Relaxed surfaces of SY2La2Bi3Ni (R3m)

Miller indices refer to the conventional cell with roughly a = 4.4 Å, c = 44.1 Å. A slab's termination, or an adsorbate's site, needn't be the most stable one. Unless it was free, the lattice is the bulk crystal's, which may come from another functional.

A (01-18) slab (9 Bi, 6 La, 3 Ni, 3 S and 6 Y atoms), relaxed in RPBE with the first 17 atoms held:
27
Lattice="4.549 0 0 0 18.097 0 0 0 23.8304" pbc="T T F"
Bi 2.274 15.765 6.494
Bi 2.274 2.216 6.637
Bi 2.274 6.719 6.56
La 0 13.291 6.742
Y 0 18.037 6.685
S 2.274 11.219 6.781
Y 0 4.508 6.917
La 0 9.074 7.063
Ni 2.274 18.046 8.35
La 2.274 11.018 9.778
Y 2.274 15.619 9.832
S 0 8.956 9.92
Bi 0 13.415 9.874
Bi 0 18.003 9.919
Y 2.274 2.268 9.991
Bi 0 4.487 9.959
La 2.274 6.898 10.066
Ni 0 15.81 11.57
La 0 8.744 12.79
Y 0 0.057 13.043
Y 0 13.25 12.957
La 0 4.651 13.096
S 2.274 6.67 13.067
Bi 2.274 2.258 13.328
Bi 2.274 15.797 13.256
Bi 2.274 10.973 13.445
Ni 2.274 13.424 14.361

A (01-18) slab (9 Bi, 6 La, 3 Ni, 3 S and 6 Y atoms), relaxed in RPBE with the first 10 atoms held:
27
Lattice="4.549 0 0 0 18.097 0 0 0 23.8304" pbc="T T F"
Ni 2.274 13.416 6.974
Bi 2.274 10.964 7.894
Bi 2.274 2.242 8.004
Bi 2.274 15.783 8.082
La 0 4.639 8.233
Y 0 0.039 8.294
S 2.274 6.659 8.267
Y 0 13.237 8.375
La 0 8.734 8.54
Ni 0 15.77 9.778
Y 2.274 2.249 11.342
Bi 0 4.473 11.376
La 2.274 6.928 11.36
S 0 8.933 11.4
La 2.274 10.931 11.431
Bi 0 13.401 11.429
Bi 0 17.983 11.437
Y 2.274 15.62 11.508
Ni 2.274 18.032 12.999
La 0 9.071 14.257
Y 0 4.5 14.419
S 2.274 11.203 14.485
La 0 13.273 14.55
Bi 2.274 2.204 14.702
Y 0 18.024 14.67
Bi 2.274 6.716 14.817
Bi 2.274 15.746 14.838

A (01-18) slab with H added as an adsorbate (18 Bi, 1 H, 12 La, 6 Ni, 6 S and 12 Y atoms), relaxed in RPBE with the first 20 atoms held:
55
Lattice="9.098 0 0 0 18.097 0 0 0 23.8304" pbc="T T F"
Ni 2.274 13.416 6.974
Ni 6.823 13.416 6.974
Bi 2.274 10.964 7.894
Bi 6.823 10.964 7.894
Bi 2.274 2.242 8.004
Bi 6.823 2.242 8.004
Bi 2.274 15.783 8.082
Bi 6.823 15.783 8.082
La 0 4.639 8.233
La 4.549 4.639 8.233
Y 0 0.039 8.294
Y 4.549 0.039 8.294
S 2.274 6.659 8.267
S 6.823 6.659 8.267
Y 0 13.237 8.375
Y 4.549 13.237 8.375
La 0 8.734 8.54
La 4.549 8.734 8.54
Ni 0 15.77 9.778
Ni 4.549 15.77 9.778
Y 2.279 2.242 11.347
Y 6.819 2.242 11.347
La 2.261 6.911 11.35
La 6.837 6.911 11.35
Bi 0 4.459 11.38
Bi 4.549 4.472 11.379
S 4.549 8.929 11.407
La 2.261 10.952 11.384
La 6.837 10.952 11.384
Bi 4.549 13.413 11.407
Bi 0 17.983 11.444
Bi 4.549 17.976 11.445
S 0 8.947 11.462
Bi 0 13.397 11.463
Y 2.267 15.62 11.515
Y 6.831 15.62 11.515
Ni 2.272 18.027 13.011
Ni 6.826 18.027 13.011
La 4.549 9.035 14.261
S 2.491 11.195 14.319
S 6.607 11.195 14.319
Y 0 4.487 14.427
Y 4.549 4.523 14.42
La 0 9.219 14.437
La 4.549 13.304 14.535
Bi 2.288 2.196 14.708
Bi 6.81 2.196 14.708
La 0 13.094 14.657
Y 0 18.027 14.687
Y 4.549 17.986 14.684
Bi 2.245 6.723 14.819
Bi 6.853 6.723 14.819
Bi 2.246 15.728 14.845
Bi 6.852 15.728 14.845
H 0 11.101 15.777

A (01-18) slab with H added as an adsorbate (18 Bi, 1 H, 12 La, 6 Ni, 6 S and 12 Y atoms), relaxed in RPBE with the first 34 atoms held:
55
Lattice="9.098 0 0 0 18.097 0 0 0 23.8304" pbc="T T F"
Bi 2.274 15.765 6.494
Bi 6.823 15.765 6.494
Bi 2.274 2.216 6.637
Bi 6.823 2.216 6.637
Bi 2.274 6.719 6.56
Bi 6.823 6.719 6.56
La 0 13.291 6.742
La 4.549 13.291 6.742
Y 0 18.037 6.685
Y 4.549 18.037 6.685
S 2.274 11.219 6.781
S 6.823 11.219 6.781
Y 0 4.508 6.917
Y 4.549 4.508 6.917
La 0 9.074 7.063
La 4.549 9.074 7.063
Ni 2.274 18.046 8.35
Ni 6.823 18.046 8.35
La 2.274 11.018 9.778
La 6.823 11.018 9.778
Y 2.274 15.619 9.832
Y 6.823 15.619 9.832
S 0 8.956 9.92
S 4.549 8.956 9.92
Bi 0 13.415 9.874
Bi 4.549 13.415 9.874
Bi 0 18.003 9.919
Bi 4.549 18.003 9.919
Y 2.274 2.268 9.991
Y 6.823 2.268 9.991
Bi 0 4.487 9.959
Bi 4.549 4.487 9.959
La 2.274 6.898 10.066
La 6.823 6.898 10.066
Ni 0 15.815 11.571
Ni 4.549 15.82 11.576
La 4.549 8.79 12.798
S 2.484 6.673 12.937
S 6.614 6.673 12.937
Y 0 0.051 13.049
Y 4.549 0.084 13.043
La 0 8.606 12.977
Y 4.549 13.233 12.958
Y 0 13.27 12.96
La 4.549 4.594 13.105
La 0 4.799 13.204
Bi 2.24 2.265 13.324
Bi 6.858 2.265 13.324
Bi 2.284 15.801 13.258
Bi 6.814 15.801 13.258
Bi 2.246 10.978 13.438
Bi 6.852 10.978 13.438
H 0 6.766 14.355
Ni 2.273 13.429 14.368
Ni 6.825 13.429 14.368

A (01-18) slab with H added as an adsorbate (18 Bi, 1 H, 12 La, 6 Ni, 6 S and 12 Y atoms), relaxed in RPBE with the first 34 atoms held:
55
Lattice="9.098 0 0 0 18.097 0 0 0 23.8304" pbc="T T F"
Bi 2.274 15.765 6.494
Bi 6.823 15.765 6.494
Bi 2.274 2.216 6.637
Bi 6.823 2.216 6.637
Bi 2.274 6.719 6.56
Bi 6.823 6.719 6.56
La 0 13.291 6.742
La 4.549 13.291 6.742
Y 0 18.037 6.685
Y 4.549 18.037 6.685
S 2.274 11.219 6.781
S 6.823 11.219 6.781
Y 0 4.508 6.917
Y 4.549 4.508 6.917
La 0 9.074 7.063
La 4.549 9.074 7.063
Ni 2.274 18.046 8.35
Ni 6.823 18.046 8.35
La 2.274 11.018 9.778
La 6.823 11.018 9.778
Y 2.274 15.619 9.832
Y 6.823 15.619 9.832
S 0 8.956 9.92
S 4.549 8.956 9.92
Bi 0 13.415 9.874
Bi 4.549 13.415 9.874
Bi 0 18.003 9.919
Bi 4.549 18.003 9.919
Y 2.274 2.268 9.991
Y 6.823 2.268 9.991
Bi 0 4.487 9.959
Bi 4.549 4.487 9.959
La 2.274 6.898 10.066
La 6.823 6.898 10.066
Ni 0.001 15.823 11.577
Ni 4.559 15.804 11.563
La 4.534 8.743 12.796
La 0.007 8.773 12.799
Y 4.537 0.038 13.045
Y 9.018 13.24 13.002
Y 4.566 13.282 12.985
Y 0.015 0.035 13.052
La 4.549 4.642 13.098
La 9.092 4.651 13.098
S 2.266 6.673 13.069
S 6.823 6.669 13.062
Bi 2.295 15.74 13.241
Bi 6.824 2.244 13.321
Bi 2.272 2.254 13.33
Bi 2.299 11.035 13.322
Bi 6.806 15.789 13.258
Bi 6.782 10.972 13.446
Ni 1.995 13.427 14.476
Ni 6.799 13.428 14.458
H 0.516 13.463 15.142

A (01-18) slab with H added as an adsorbate (18 Bi, 1 H, 12 La, 6 Ni, 6 S and 12 Y atoms), relaxed in RPBE with the first 34 atoms held:
55
Lattice="9.098 0 0 0 18.097 0 0 0 23.8304" pbc="T T F"
Bi 2.274 15.765 6.494
Bi 6.823 15.765 6.494
Bi 2.274 2.216 6.637
Bi 6.823 2.216 6.637
Bi 2.274 6.719 6.56
Bi 6.823 6.719 6.56
La 0 13.291 6.742
La 4.549 13.291 6.742
Y 0 18.037 6.685
Y 4.549 18.037 6.685
S 2.274 11.219 6.781
S 6.823 11.219 6.781
Y 0 4.508 6.917
Y 4.549 4.508 6.917
La 0 9.074 7.063
La 4.549 9.074 7.063
Ni 2.274 18.046 8.35
Ni 6.823 18.046 8.35
La 2.274 11.018 9.778
La 6.823 11.018 9.778
Y 2.274 15.619 9.832
Y 6.823 15.619 9.832
S 0 8.956 9.92
S 4.549 8.956 9.92
Bi 0 13.415 9.874
Bi 4.549 13.415 9.874
Bi 0 18.003 9.919
Bi 4.549 18.003 9.919
Y 2.274 2.268 9.991
Y 6.823 2.268 9.991
Bi 0 4.487 9.959
Bi 4.549 4.487 9.959
La 2.274 6.898 10.066
La 6.823 6.898 10.066
Ni 4.559 15.796 11.564
Ni 9.088 15.796 11.564
La 4.558 8.743 12.797
La 9.089 8.743 12.797
Y 4.551 0.043 13.039
Y 9.096 0.043 13.039
Y 0.002 13.266 12.994
Y 4.547 13.266 12.994
La 0.003 4.642 13.096
La 4.546 4.642 13.096
S 2.274 6.659 13.077
S 6.823 6.661 13.055
Bi 2.274 15.751 13.208
Bi 2.274 2.239 13.336
Bi 6.823 2.248 13.327
Bi 2.274 10.993 13.263
Bi 6.823 15.793 13.254
Bi 6.823 10.982 13.457
Ni 6.823 13.429 14.392
Ni 2.274 13.448 14.547
H 2.274 12.544 15.749

A (01-18) slab with H added as an adsorbate (18 Bi, 1 H, 12 La, 6 Ni, 6 S and 12 Y atoms), relaxed in RPBE with the first 20 atoms held:
55
Lattice="9.098 0 0 0 18.097 0 0 0 23.8304" pbc="T T F"
Ni 2.274 13.416 6.974
Ni 6.823 13.416 6.974
Bi 2.274 10.964 7.894
Bi 6.823 10.964 7.894
Bi 2.274 2.242 8.004
Bi 6.823 2.242 8.004
Bi 2.274 15.783 8.082
Bi 6.823 15.783 8.082
La 0 4.639 8.233
La 4.549 4.639 8.233
Y 0 0.039 8.294
Y 4.549 0.039 8.294
S 2.274 6.659 8.267
S 6.823 6.659 8.267
Y 0 13.237 8.375
Y 4.549 13.237 8.375
La 0 8.734 8.54
La 4.549 8.734 8.54
Ni 0 15.77 9.778
Ni 4.549 15.77 9.778
Y 2.274 2.241 11.346
Y 6.823 2.252 11.345
Bi 0.023 4.473 11.381
Bi 4.526 4.473 11.381
La 6.823 6.884 11.351
La 2.274 6.989 11.434
S 4.651 8.931 11.361
S 8.996 8.931 11.361
La 6.823 10.977 11.434
Bi 0.016 13.403 11.437
Bi 4.533 13.403 11.437
Bi 4.551 17.983 11.441
Bi 9.096 17.983 11.441
La 2.274 10.89 11.48
Y 2.274 15.632 11.512
Y 6.823 15.622 11.506
H 2.274 8.934 12.949
Ni 2.274 18.035 13.006
Ni 6.823 18.036 13.001
La 0.118 9.045 14.219
La 4.431 9.045 14.219
Y 4.577 4.498 14.426
Y 9.07 4.498 14.426
S 6.823 11.235 14.438
S 2.274 11.295 14.599
La 4.556 13.285 14.569
La 9.091 13.285 14.569
Bi 2.274 2.209 14.698
Bi 6.823 2.194 14.719
Y 0.006 18.029 14.675
Y 4.543 18.029 14.675
Bi 6.823 6.757 14.793
Bi 2.274 15.752 14.84
Bi 6.823 15.754 14.846
Bi 2.274 6.628 14.971
